Relaxed structures from a DFT study of interstitial Ga in GaN (P63mc)

They can include metastable forms and reference structures, such as a clean host or a free molecule. Learned potentials proposed many of the starting structures, and made any amorphous part.

A periodic cell (Ga79N78, charge +1), relaxed in HSE06:
157
Lattice="11.1438 -2.7574 5.1846 -1.592 -8.2721 10.3692 6.3679 -5.5148 -10.3692" pbc="T T T"
N 7.959 -6.432 -8.46
Ga 6.373 -7.348 -7.797
N 12.754 -7.366 -5.817
N 6.366 -7.347 -5.835
N 9.598 -7.262 -5.825
N 4.803 -4.605 -5.832
Ga 6.357 -9.19 -5.198
Ga 4.763 -6.44 -5.182
Ga 7.895 -6.468 -5.11
Ga 11.305 -6.589 -4.877
N 6.347 -9.179 -3.252
N 9.55 -9.176 -3.26
N 6.367 -3.699 -3.256
N 12.75 -9.202 -3.23
N 15.922 -9.193 -3.235
N 4.764 -6.442 -3.231
N 7.956 -6.436 -3.191
N 3.183 -3.699 -3.226
N 11.166 -6.527 -3.015
Ga 4.76 -10.104 -2.596
Ga 7.948 -10.087 -2.645
Ga 11.142 -10.097 -2.608
Ga 14.337 -10.124 -2.592
Ga 6.344 -7.36 -2.572
Ga 15.917 -7.359 -2.601
Ga 4.772 -4.604 -2.594
Ga 9.525 -7.384 -2.514
Ga 12.792 -7.404 -2.49
Ga 7.918 -4.602 -2.515
N 6.333 -12.877 -0.699
N 7.953 -10.054 -0.713
N 11.138 -10.096 -0.657
N 3.156 -1.866 -0.699
N 4.766 -10.102 -0.644
N 14.325 -10.116 -0.637
N 3.175 -7.357 -0.634
N 9.538 -7.359 -0.587
N 12.764 -7.373 -0.57
N 6.355 -7.348 -0.629
N 4.779 -4.599 -0.643
N 7.948 -4.612 -0.588
N 11.144 -4.597 -0.641
Ga 7.907 -11.898 -0.177
Ga 11.16 -11.935 -0.07
Ga 1.587 -0.922 -0.06
Ga 14.323 -11.953 0.003
Ga 4.762 -11.942 -0.037
Ga 6.36 -9.185 -0.006
Ga 9.544 -9.198 0.008
Ga 12.734 -9.212 0.027
Ga 4.764 -6.434 0.003
Ga 7.947 -6.444 0.035
Ga 11.148 -6.429 0
Ga 14.351 -6.443 0.02
Ga 3.174 -3.698 -0.037
Ga 6.364 -3.679 0.013
N 7.864 -11.836 1.725
N 11.124 -11.961 1.9
N 4.747 -11.936 1.93
N 3.178 -3.704 1.929
N 14.301 -11.957 1.957
N 3.186 -9.191 1.955
N 6.361 -9.173 1.951
N 9.547 -9.2 1.96
N 12.714 -9.22 1.973
N 1.588 -6.429 1.954
N 4.768 -6.432 1.954
N 7.959 -6.442 1.976
N 11.142 -6.441 1.955
N 6.375 -3.69 1.964
N 9.551 -3.676 1.954
Ga 9.479 -12.91 2.093
Ga 6.351 -12.827 2.448
Ga 3.207 -1.87 2.446
Ga 12.704 -12.875 2.598
Ga 4.777 -10.097 2.578
Ga 7.949 -10.105 2.563
Ga 11.118 -10.139 2.602
Ga 14.314 -10.121 2.599
Ga 3.178 -7.352 2.586
Ga 9.555 -7.359 2.592
Ga 12.724 -7.37 2.585
Ga 6.36 -7.343 2.59
Ga 1.585 -4.597 2.579
Ga 4.781 -4.6 2.581
Ga 7.969 -4.601 2.589
Ga 11.139 -4.601 2.576
Ga 6.362 -1.849 2.571
Ga 8.349 -13.562 3.941
N 14.32 -15.627 4.54
N 6.47 -12.868 4.544
N 4.793 -10.115 4.537
N 7.96 -10.083 4.544
N 9.556 -7.355 4.547
N 12.723 -7.371 4.539
N 3.186 -7.35 4.541
N 6.363 -7.33 4.541
N 1.6 -4.569 4.536
N 4.778 -4.575 4.537
N 7.972 -4.602 4.543
N 11.137 -4.601 4.531
N 12.707 -12.868 4.556
N 1.608 -10.123 4.571
N 11.126 -10.14 4.558
Ga 12.752 -14.705 5.195
Ga 4.782 -11.947 5.17
Ga 14.316 -11.949 5.186
Ga 3.191 -9.19 5.178
Ga 6.361 -9.151 5.171
Ga 9.564 -9.175 5.197
Ga 12.723 -9.203 5.184
Ga 1.598 -6.423 5.176
Ga 4.771 -6.419 5.173
Ga 7.968 -6.435 5.178
Ga 11.145 -6.432 5.175
Ga 3.192 -3.668 5.167
Ga 6.395 -3.703 5.184
Ga 9.557 -3.678 5.177
N 9.497 -12.898 5.299
Ga 11.157 -11.943 5.279
Ga 7.906 -11.726 5.488
N 3.191 -9.199 7.129
N 6.375 -9.171 7.119
N 1.588 -6.426 7.127
N 4.774 -6.419 7.125
N 7.965 -6.436 7.131
N 11.145 -6.427 7.133
N 12.729 -14.711 7.154
N 11.195 -11.92 7.231
N 9.549 -9.191 7.153
N 7.887 -11.88 7.351
Ga 9.559 -12.862 7.74
Ga 1.576 -10.124 7.727
Ga 4.8 -10.124 7.728
Ga -0.018 -7.361 7.726
Ga 3.186 -7.35 7.737
Ga 12.756 -12.872 7.811
Ga 11.15 -10.092 7.811
Ga 6.366 -7.339 7.758
Ga 9.555 -7.346 7.772
Ga 7.948 -10.032 7.875
N 4.824 -10.144 9.66
N 3.177 -7.357 9.699
N 6.371 -7.355 9.711
N 9.549 -7.344 9.725
N 7.961 -10.082 9.795
N 11.145 -10.09 9.755
Ga 3.2 -9.263 10.192
Ga 11.139 -11.952 10.347
Ga 7.966 -11.95 10.367
Ga 6.354 -9.184 10.381
Ga 9.556 -9.173 10.389
N 3.231 -9.33 12.095
N 11.136 -11.955 12.297
N 6.353 -9.192 12.332
N 9.539 -9.179 12.328
Ga 7.952 -10.112 12.951

A periodic cell (Ga79N78, charge +3), relaxed in HSE06:
157
Lattice="11.1438 -2.7574 5.1846 -1.592 -8.2721 10.3692 6.3679 -5.5148 -10.3692" pbc="T T T"
N 7.996 -6.413 -8.381
Ga 6.353 -7.361 -7.766
N 9.549 -7.274 -5.86
N 6.333 -7.373 -5.817
N 12.765 -7.372 -5.816
N 4.788 -4.599 -5.826
Ga 6.353 -9.219 -5.175
Ga 4.742 -6.438 -5.175
Ga 7.818 -6.512 -5.047
Ga 11.277 -6.515 -5.047
N 9.55 -9.171 -3.25
N 6.379 -9.189 -3.228
N 12.742 -9.185 -3.23
N 15.93 -9.185 -3.229
N 4.781 -6.437 -3.231
N 7.949 -6.436 -3.171
N 11.144 -6.439 -3.171
N 3.197 -3.672 -3.221
N 6.387 -3.68 -3.249
Ga 4.785 -10.104 -2.601
Ga 7.962 -10.108 -2.592
Ga 11.149 -10.098 -2.604
Ga 14.33 -10.116 -2.594
Ga 6.341 -7.37 -2.55
Ga 9.546 -7.363 -2.55
Ga 15.869 -7.357 -2.591
Ga 4.787 -4.603 -2.601
Ga 7.951 -4.588 -2.55
Ga 12.751 -7.367 -2.549
N 11.143 -10.086 -0.656
N 4.796 -4.611 -0.652
N 6.362 -12.858 -0.614
N 4.768 -10.091 -0.649
N 7.963 -10.11 -0.63
N 14.32 -10.111 -0.644
N 3.178 -7.35 -0.641
N 6.368 -7.361 -0.617
N 9.552 -7.352 -0.618
N 12.746 -7.347 -0.616
N 7.96 -4.596 -0.618
N 11.148 -4.592 -0.616
N 3.187 -1.853 -0.613
Ga 4.737 -11.922 -0.067
Ga 11.19 -11.919 -0.07
Ga 3.187 -3.732 -0.067
Ga 7.965 -11.943 -0.038
Ga 14.336 -11.949 -0.007
Ga 6.366 -9.195 0.007
Ga 9.554 -9.188 0.008
Ga 12.738 -9.187 0
Ga 4.774 -6.446 0.004
Ga 7.957 -6.436 0.017
Ga 11.146 -6.431 0.017
Ga 14.33 -6.423 0.013
Ga 6.368 -3.681 0.008
Ga 9.553 -3.676 0.016
Ga 1.592 -0.92 -0.037
N 4.669 -11.887 1.902
N 11.248 -11.886 1.898
N 14.349 -11.94 1.946
N 12.749 -9.177 1.949
N 1.574 -6.457 1.95
N 3.184 -3.802 1.902
N 9.518 -14.688 1.985
N 7.962 -11.988 1.987
N 3.159 -9.18 1.95
N 6.369 -9.211 1.962
N 9.549 -9.2 1.961
N 4.778 -6.46 1.956
N 7.957 -6.437 1.964
N 11.143 -6.431 1.963
N 6.36 -3.672 1.962
N 9.55 -3.679 1.962
Ga 6.2 -12.767 2.39
Ga 9.722 -12.772 2.391
Ga 3.185 -2.035 2.39
Ga 12.791 -12.868 2.586
Ga 4.747 -10.061 2.592
Ga 7.962 -10.094 2.61
Ga 11.166 -10.061 2.59
Ga 14.329 -10.105 2.592
Ga 3.173 -7.351 2.597
Ga 6.374 -7.361 2.595
Ga 9.552 -7.347 2.595
Ga 12.738 -7.346 2.582
Ga 1.559 -4.642 2.589
Ga 4.807 -4.644 2.592
Ga 7.965 -4.599 2.595
Ga 11.143 -4.595 2.595
Ga 6.382 -1.848 2.605
Ga 7.957 -13.786 3.698
N 14.317 -15.63 4.532
N 6.436 -12.904 4.511
N 9.481 -12.908 4.51
N 12.722 -12.871 4.538
N 4.783 -10.112 4.542
N 11.127 -10.121 4.539
N 12.722 -7.368 4.534
N 6.365 -7.339 4.548
N 9.559 -7.345 4.547
N 1.594 -4.587 4.54
N 4.776 -4.579 4.542
N 7.969 -4.599 4.547
N 1.593 -10.106 4.55
N 7.958 -10.067 4.557
N 3.185 -7.35 4.551
N 11.15 -4.591 4.559
Ga 12.757 -14.705 5.191
Ga 4.743 -11.925 5.186
Ga 11.174 -11.93 5.187
Ga 14.323 -11.936 5.183
Ga 3.177 -9.185 5.192
Ga 6.352 -9.158 5.197
Ga 9.566 -9.159 5.199
Ga 12.733 -9.199 5.182
Ga 1.591 -6.442 5.192
Ga 4.773 -6.432 5.188
Ga 7.966 -6.433 5.184
Ga 11.148 -6.431 5.181
Ga 3.182 -3.716 5.183
Ga 6.39 -3.703 5.193
Ga 9.553 -3.677 5.182
Ga 7.959 -11.786 5.324
N 12.712 -14.7 7.14
N 11.121 -11.961 7.122
N 3.189 -9.19 7.149
N 6.368 -9.19 7.143
N 9.551 -9.189 7.146
N 1.595 -6.431 7.15
N 4.777 -6.424 7.142
N 7.968 -6.431 7.134
N 11.153 -6.425 7.14
N 7.959 -11.935 7.2
Ga 9.557 -12.863 7.822
Ga 12.725 -12.865 7.783
Ga 1.597 -10.11 7.777
Ga 4.781 -10.107 7.777
Ga 7.959 -10.073 7.822
Ga 11.131 -10.12 7.786
Ga -0.001 -7.349 7.775
Ga 3.191 -7.348 7.771
Ga 6.377 -7.346 7.766
Ga 9.552 -7.349 7.779
N 4.776 -10.114 9.738
N 11.145 -10.112 9.737
N 6.385 -7.356 9.715
N 9.553 -7.361 9.73
N 7.958 -10.107 9.756
N 3.199 -7.347 9.751
Ga 3.191 -9.195 10.331
Ga 11.148 -11.946 10.388
Ga 6.367 -9.186 10.37
Ga 9.554 -9.194 10.38
N 11.148 -11.947 12.344
N 6.352 -9.185 12.325
N 9.551 -9.19 12.335
Ga 7.954 -10.116 12.948

A periodic cell (Ga79N78, charge +2, net moment 1 μB), relaxed in HSE06:
157
Lattice="11.1438 -2.7574 5.1846 -1.592 -8.2721 10.3692 6.3679 -5.5148 -10.3692" pbc="T T T"
N 7.92 -6.455 -8.478
Ga 6.345 -7.365 -7.788
N 6.33 -7.373 -5.825
N 12.777 -7.372 -5.82
N 9.553 -7.312 -5.764
N 4.789 -4.599 -5.822
Ga 6.351 -9.216 -5.18
Ga 4.742 -6.436 -5.175
Ga 7.801 -6.524 -5.015
Ga 11.305 -6.523 -5.012
N 6.368 -9.184 -3.231
N 9.556 -9.179 -3.233
N 12.74 -9.186 -3.226
N 15.914 -9.189 -3.23
N 4.777 -6.436 -3.225
N 3.195 -3.678 -3.222
N 6.378 -3.681 -3.232
N 7.944 -6.442 -3.141
N 11.162 -6.441 -3.138
Ga 4.779 -10.105 -2.594
Ga 7.96 -10.098 -2.601
Ga 11.149 -10.103 -2.593
Ga 14.326 -10.116 -2.59
Ga 15.906 -7.358 -2.59
Ga 4.782 -4.6 -2.589
Ga 6.334 -7.37 -2.536
Ga 9.553 -7.367 -2.544
Ga 12.77 -7.371 -2.535
Ga 7.948 -4.586 -2.544
N 7.962 -10.084 -0.655
N 6.367 -12.857 -0.643
N 4.774 -10.096 -0.642
N 11.145 -10.095 -0.643
N 14.318 -10.113 -0.638
N 3.182 -7.35 -0.633
N 6.363 -7.354 -0.605
N 12.752 -7.354 -0.606
N 9.557 -7.349 -0.611
N 4.79 -4.603 -0.64
N 7.963 -4.596 -0.611
N 11.152 -4.591 -0.608
N 3.19 -1.848 -0.642
Ga 7.968 -11.921 -0.073
Ga 1.578 -0.927 -0.074
Ga 14.331 -11.95 0.001
Ga 4.761 -11.931 -0.045
Ga 11.174 -11.93 -0.044
Ga 3.186 -9.182 0.005
Ga 6.367 -9.19 0.011
Ga 9.555 -9.187 0.009
Ga 12.736 -9.193 0.013
Ga 4.772 -6.435 0.015
Ga 7.96 -6.435 0.02
Ga 11.152 -6.433 0.016
Ga 14.337 -6.428 0.015
Ga 3.187 -3.707 -0.045
Ga 6.372 -3.678 0.009
Ga 9.555 -3.673 0.015
N 4.732 -11.918 1.925
N 7.965 -11.896 1.891
N 11.195 -11.919 1.925
N 3.185 -3.73 1.924
N 14.336 -11.944 1.955
N 3.178 -9.185 1.957
N 6.366 -9.187 1.963
N 9.559 -9.185 1.962
N 12.741 -9.189 1.961
N 1.587 -6.44 1.956
N 4.774 -6.436 1.963
N 7.963 -6.435 1.966
N 11.15 -6.434 1.96
N 6.372 -3.681 1.962
N 9.552 -3.675 1.96
Ga 6.305 -12.824 2.379
Ga 9.624 -12.826 2.382
Ga 3.186 -1.914 2.378
Ga 12.762 -12.869 2.594
Ga 4.769 -10.085 2.594
Ga 7.964 -10.079 2.588
Ga 11.153 -10.087 2.597
Ga 14.326 -10.109 2.6
Ga 12.739 -7.351 2.588
Ga 3.181 -7.349 2.597
Ga 6.369 -7.345 2.595
Ga 9.558 -7.344 2.596
Ga 1.577 -4.611 2.59
Ga 4.793 -4.609 2.594
Ga 7.968 -4.6 2.596
Ga 11.142 -4.597 2.58
Ga 6.396 -1.851 2.587
Ga 7.963 -13.784 3.872
N 14.332 -15.629 4.54
N 12.731 -12.869 4.549
N 4.787 -10.111 4.547
N 7.963 -10.062 4.549
N 11.137 -10.117 4.55
N 12.73 -7.361 4.541
N 6.367 -7.335 4.548
N 9.559 -7.344 4.549
N 1.595 -4.584 4.544
N 4.778 -4.578 4.546
N 7.969 -4.6 4.548
N 11.134 -4.601 4.529
N 6.404 -12.883 4.604
N 9.524 -12.883 4.608
N 1.599 -10.109 4.555
N 3.189 -7.348 4.551
Ga 12.769 -14.704 5.194
Ga 4.751 -11.93 5.198
Ga 11.177 -11.93 5.206
Ga 3.186 -9.184 5.187
Ga 6.357 -9.155 5.19
Ga 9.571 -9.16 5.197
Ga 12.737 -9.192 5.188
Ga 1.596 -6.434 5.186
Ga 4.777 -6.426 5.185
Ga 7.968 -6.432 5.186
Ga 11.148 -6.43 5.18
Ga 3.186 -3.706 5.196
Ga 6.39 -3.702 5.194
Ga 9.555 -3.678 5.181
Ga 7.963 -11.761 5.357
N 12.733 -14.703 7.146
N 11.143 -11.95 7.148
N 3.194 -9.189 7.14
N 6.377 -9.186 7.138
N 9.554 -9.192 7.147
N 1.598 -6.424 7.14
N 4.783 -6.423 7.137
N 7.965 -6.433 7.138
N 11.144 -6.437 7.138
N 7.963 -11.928 7.231
Ga 9.57 -12.856 7.829
Ga 12.741 -12.866 7.79
Ga 1.6 -10.112 7.765
Ga 4.789 -10.109 7.768
Ga 7.963 -10.067 7.833
Ga 11.144 -10.108 7.79
Ga 9.551 -7.352 7.779
Ga 0.004 -7.347 7.763
Ga 3.194 -7.345 7.759
Ga 6.374 -7.345 7.771
N 4.8 -10.121 9.714
N 11.149 -10.107 9.74
N 6.379 -7.354 9.723
N 9.549 -7.36 9.731
N 3.2 -7.345 9.723
N 7.964 -10.102 9.763
Ga 3.21 -9.201 10.296
Ga 11.154 -11.943 10.383
Ga 6.371 -9.185 10.377
Ga 9.558 -9.19 10.382
N 11.151 -11.946 12.334
N 3.23 -9.214 12.26
N 6.374 -9.186 12.329
N 9.557 -9.186 12.331
Ga 7.967 -10.112 12.955
